Relaxed surfaces of LaCaNb2N3O3 (Pm)

Miller indices refer to the conventional cell with roughly a = 5.8 Å, b = 8.0 Å, c = 5.7 Å, beta = 90.1°. A slab's termination, or an adsorbate's site, needn't be the most stable one. Unless it was free, the lattice is the bulk crystal's, which may come from another functional.

A (010) slab (4 Ca, 4 La, 12 N, 8 Nb and 12 O atoms), relaxed in r2SCAN with the first 16 atoms held:
40
Lattice="5.7127 0 0 -0.0479 5.7651 0 0 0 29.8188" pbc="T T F"
O 5.478 0.941 13.529
O 0.247 3.886 13.5
Nb 1.513 0.038 13.796
Nb 4.208 2.966 13.781
N 3.01 4.442 13.962
N 2.592 1.526 14.081
La 4.307 0.205 15.738
N 4.678 2.652 15.738
Ca 1.388 3.087 15.738
O 0.936 5.45 15.738
N 2.592 1.526 17.396
N 3.01 4.442 17.515
Nb 1.513 0.038 17.68
Nb 4.208 2.966 17.695
O 5.478 0.941 17.947
O 0.247 3.886 17.976
O 0.927 5.44 7.824
La 4.425 0.262 7.948
N 4.684 2.594 7.863
Ca 1.249 3.146 8.105
N 2.558 1.591 9.47
N 3.053 4.52 9.555
Nb 1.545 0.043 9.714
Nb 4.197 2.97 9.726
O 5.438 0.886 9.996
O 0.276 3.85 10.069
O 1.759 0.068 11.766
Ca 4.2 0.096 11.808
N 3.941 2.626 11.791
La 1.449 2.736 11.831
O 1.837 0.048 19.705
N 3.927 2.541 19.697
La 1.338 2.794 19.846
Ca 4.376 0.037 19.938
O 5.604 4.195 21.316
O 0.111 1.302 21.418
Nb 4.132 2.845 21.516
Nb 1.598 5.744 21.642
N 2.677 4.049 21.724
N 2.972 1.164 22.017

A (001) slab (4 Ca, 4 La, 12 N, 8 Nb and 12 O atoms), relaxed in r2SCAN with the first 16 atoms held:
40
Lattice="5.7653 0 0 0 7.9181 0 0 0 26.5583" pbc="T T F"
N 2.588 3.959 11.504
Ca 0.067 3.959 11.747
La 0.169 0 11.849
Nb 2.931 1.957 11.772
Nb 2.931 5.961 11.772
N 2.614 0 12.24
O 0.895 2.209 13.026
O 0.895 5.709 13.026
O 3.836 2.238 13.532
O 3.836 5.68 13.532
O 5.394 0 14.234
Ca 3.028 0 14.666
La 2.695 3.959 14.711
Nb 5.743 1.942 14.766
Nb 5.743 5.976 14.766
O 5.753 3.959 15.024
O 3.992 2.144 8.037
O 3.992 5.774 8.037
O 5.538 0 8.661
Ca 3.029 0 8.822
O 0.271 3.959 8.896
La 2.756 3.959 9.029
Nb 5.602 1.94 9.123
Nb 5.602 5.978 9.123
N 1.631 1.702 10.025
N 1.631 6.216 10.025
N 4.593 1.917 10.718
N 4.593 6.002 10.718
N 1.643 1.684 15.725
N 1.643 6.234 15.725
N 4.514 1.801 16.271
N 4.514 6.117 16.271
Nb 2.535 1.927 17.414
N 2.93 3.959 17.383
Ca 5.459 3.959 17.431
Nb 2.535 5.991 17.414
La 5.476 0 17.751
N 3.005 0 17.971
O 0.898 2.066 18.371
O 0.898 5.852 18.371

A (100) slab (8 Ca, 8 La, 24 N, 16 Nb and 24 O atoms), relaxed in r2SCAN with the first 32 atoms held:
80
Lattice="9.7638 0 0 3.0789 9.2656 0 0 0 27.1702" pbc="T T F"
N 9.13 0.878 11.796
N 2.147 3.791 11.764
N 5.788 5.511 11.796
N 8.568 8.424 11.764
La 4.022 1.191 11.898
La 10.444 5.824 11.898
Nb 7.268 0.114 12.109
Nb 10.442 2.404 12.109
Nb 3.926 4.747 12.109
Nb 7.1 7.037 12.109
Ca 7.205 3.546 12.23
Ca 3.863 8.179 12.23
O 1.931 1.147 13.029
O 4.723 3.162 13.029
O 8.353 5.78 13.029
O 11.145 7.795 13.029
N 6.714 1.191 13.585
N 9.595 3.27 13.585
N 3.371 5.824 13.585
N 6.253 7.903 13.585
O 6.941 3.912 14.593
O 3.599 8.545 14.593
Nb 5.676 2.348 14.946
Nb 8.825 4.62 14.946
Nb 2.333 6.98 14.946
Nb 5.483 9.253 14.946
O 4.191 0.958 14.958
Ca 2.273 3.616 15.011
O 10.612 5.59 14.958
Ca 8.694 8.249 15.011
La 8.885 1.218 15.113
La 5.543 5.85 15.113
N 9.785 3.281 7.99
N 3.3 5.647 7.99
O 4.402 0.665 8.462
O 6.895 3.453 8.507
O 4.049 8.444 8.507
O 7.654 6.17 8.807
O 10.996 8.58 8.807
Nb 8.879 4.487 9.002
Nb 2.442 6.887 9.002
Nb 5.621 2.195 9.101
Nb 5.645 9.256 9.101
La 9.09 1.282 9.242
Ca 2.15 3.786 9.198
La 5.418 5.676 9.242
Ca 8.864 8.013 9.213
O 10.412 5.868 9.406
O 1.873 1.503 9.953
O 4.404 3.329 9.953
N 6.494 1.419 10.477
N 6.106 8.183 10.477
N 9.132 3.588 10.662
N 3.216 6.364 10.662
O 7.966 6.196 15.721
O 10.872 8.292 15.721
O 1.561 1.657 15.783
O 4.357 3.674 15.783
N 6.607 1.656 16.329
N 5.846 8.151 16.329
N 9.246 3.601 16.407
N 3.168 6.26 16.407
N 9.232 1.059 17.543
N 5.584 5.472 17.543
Nb 1 2.211 17.586
Nb 4.007 4.381 17.586
N 1.992 4.005 17.745
La 10.325 5.989 17.718
N 8.626 8.343 17.682
Nb 7.331 0.097 17.963
Nb 7.097 6.972 17.963
Ca 7.079 3.465 18.244
Ca 3.98 8.273 18.244
O 8.239 5.516 18.638
O 11.431 7.819 18.638
O 2.034 1.169 18.682
O 4.671 3.071 18.682
La 4.39 0.681 19.263
N 6.746 1.192 19.267
N 6.241 7.872 19.267

A (021) slab (8 Ca, 8 La, 24 N, 16 Nb and 24 O atoms), relaxed in r2SCAN with the first 35 atoms held:
80
Lattice="5.7653 0 0 0.0949 13.9006 0 0 0 29.6043" pbc="T T F"
Ca 0.067 3.308 12.161
La 0.216 10.175 12.219
Nb 5.838 13.578 12.223
Nb 5.791 6.671 12.285
N 2.661 9.853 12.442
N 1.552 12.52 12.611
N 4.464 12.224 12.96
N 1.504 5.936 13.14
N 4.417 5.505 13.294
O 5.442 8.214 13.578
La 2.695 0.872 13.849
Nb 2.931 4.428 13.821
Ca 3.076 7.859 13.824
Nb 2.978 11.352 13.784
O 5.753 0.614 14.028
O 0.895 3.254 14.328
O 3.836 2.821 14.593
O 0.943 10.466 14.705
O 3.884 10.065 15.017
N 2.636 12.714 15.276
Ca 0.115 12.514 15.415
Nb 5.743 1.976 15.539
La 0.169 5.48 15.473
Nb 5.791 8.883 15.477
N 2.614 5.158 15.696
N 1.504 7.824 15.865
N 4.417 7.529 16.214
N 1.457 1.241 16.394
N 4.369 0.81 16.548
O 5.394 3.519 16.832
Nb 2.931 6.657 17.038
Ca 3.028 3.164 17.078
La 2.743 10.078 17.103
Nb 2.978 13.633 17.075
O 5.801 9.82 17.282
O 5.767 11.673 7.422
O 4.287 5.779 8.628
O 1.188 6.005 8.661
La 0.252 1.117 8.98
Nb 5.759 4.537 9.054
Ca 5.464 7.648 9.115
Nb 5.761 11.288 9.133
N 2.489 0.619 9.269
N 1.432 3.252 9.421
N 4.447 3.015 9.57
N 4.441 10.045 9.876
N 1.575 10.464 9.85
O 5.473 12.889 10.225
Nb 2.922 2.124 10.368
La 2.781 5.415 10.38
Nb 2.853 9.205 10.686
Ca 3.062 12.742 10.652
O 5.765 5.237 10.879
O 3.899 7.527 11.002
O 1.027 7.966 11.001
O 0.814 1.22 11.426
O 3.817 0.786 11.76
N 2.629 3.474 12.05
O 0.972 12.353 17.597
O 0.849 5.814 17.693
O 3.863 12.03 17.818
O 3.843 5.564 18.388
Ca 5.698 7.637 18.595
N 2.42 8.023 18.568
La 0.097 0.733 18.684
Nb 5.779 4.332 18.815
N 1.621 3.338 19.042
Nb 5.816 11.154 18.972
N 2.546 0.412 19.066
N 4.55 2.818 19.259
N 4.422 9.887 19.674
N 1.588 10.513 19.875
O 5.385 12.705 20.003
Nb 2.916 2.271 20.085
Ca 3.144 12.309 20.072
O 0.204 5.568 20.247
Nb 2.82 8.966 20.152
La 2.566 5.413 20.707
O 2.862 7.638 21.454
N 2.78 3.246 21.599

A (010) slab (8 Ca, 8 La, 24 N, 16 Nb and 24 O atoms), relaxed in r2SCAN:
80
Lattice="5.7653 0 0 0.0949 11.4249 0 0 0 31.4762" pbc="T T F"
O 0.218 9.579 7.728
N 2.623 7.563 7.757
Ca 0.188 7.257 8.052
La 2.742 9.891 8.061
O 4.404 5.641 9.129
O 1.321 0.171 9.302
O 4.134 11.36 9.367
Nb 3.01 6.97 9.46
O 1.227 5.922 9.624
Nb 5.784 9.911 9.607
N 4.446 8.488 9.849
Nb 2.779 1.417 10.007
Nb 5.68 4.155 9.979
N 4.322 2.832 10.137
N 1.55 8.826 10.058
N 1.385 2.97 10.159
La 0.306 7.216 11.641
N 2.676 0.92 11.741
Ca 3.163 9.847 11.692
O 5.55 10.478 11.727
La 0.027 1.409 11.808
Ca 2.982 4.219 11.801
O 5.464 4.809 11.787
N 2.881 6.692 11.768
N 1.452 3.059 13.373
N 1.594 8.801 13.357
N 4.356 2.771 13.513
N 4.514 8.428 13.514
Nb 3.039 7.149 13.586
Nb 0.114 9.907 13.635
Nb 0.035 4.2 13.779
Nb 2.892 1.529 13.879
O 0.983 0.224 14.021
O 1.1 5.912 13.954
O 4.028 11.242 14.026
O 4.051 5.548 14.218
Ca 0.091 7.153 15.642
N 2.613 1.824 15.716
O 0.175 9.625 15.722
La 2.819 10.013 15.655
Ca 0.043 1.441 15.834
O 0.127 3.912 15.754
La 2.772 4.3 15.821
N 2.66 7.536 15.761
O 4.098 11.261 17.258
O 3.98 5.53 17.45
O 1.052 0.199 17.522
O 1.03 5.936 17.455
Nb 2.94 7.241 17.597
Nb 0.082 9.912 17.697
Nb 0.066 4.194 17.841
Nb 2.991 1.436 17.89
N 4.466 2.716 17.963
N 4.403 8.483 17.963
N 1.546 3.088 18.12
N 1.499 8.771 18.103
N 2.834 0.98 19.708
O 5.502 4.765 19.749
N 2.724 6.632 19.735
La 0.075 7.122 19.668
Ca 3.03 9.932 19.675
O 5.512 10.521 19.69
La 0.259 1.503 19.835
Ca 3.116 4.135 19.784
N 4.369 8.544 21.339
N 1.433 8.682 21.317
N 1.503 3.114 21.418
Nb 2.827 7.129 21.47
Nb 5.728 9.868 21.498
N 4.398 2.775 21.627
O 1.18 0.21 21.852
Nb 5.737 4.199 21.869
Nb 2.962 1.257 22.016
O 4.087 5.648 22.109
O 1.369 5.884 22.174
O 4.452 11.353 22.347
Ca 0.141 1.544 23.424
La 2.694 4.179 23.415
N 2.575 1.85 23.719
O 0.171 3.867 23.748
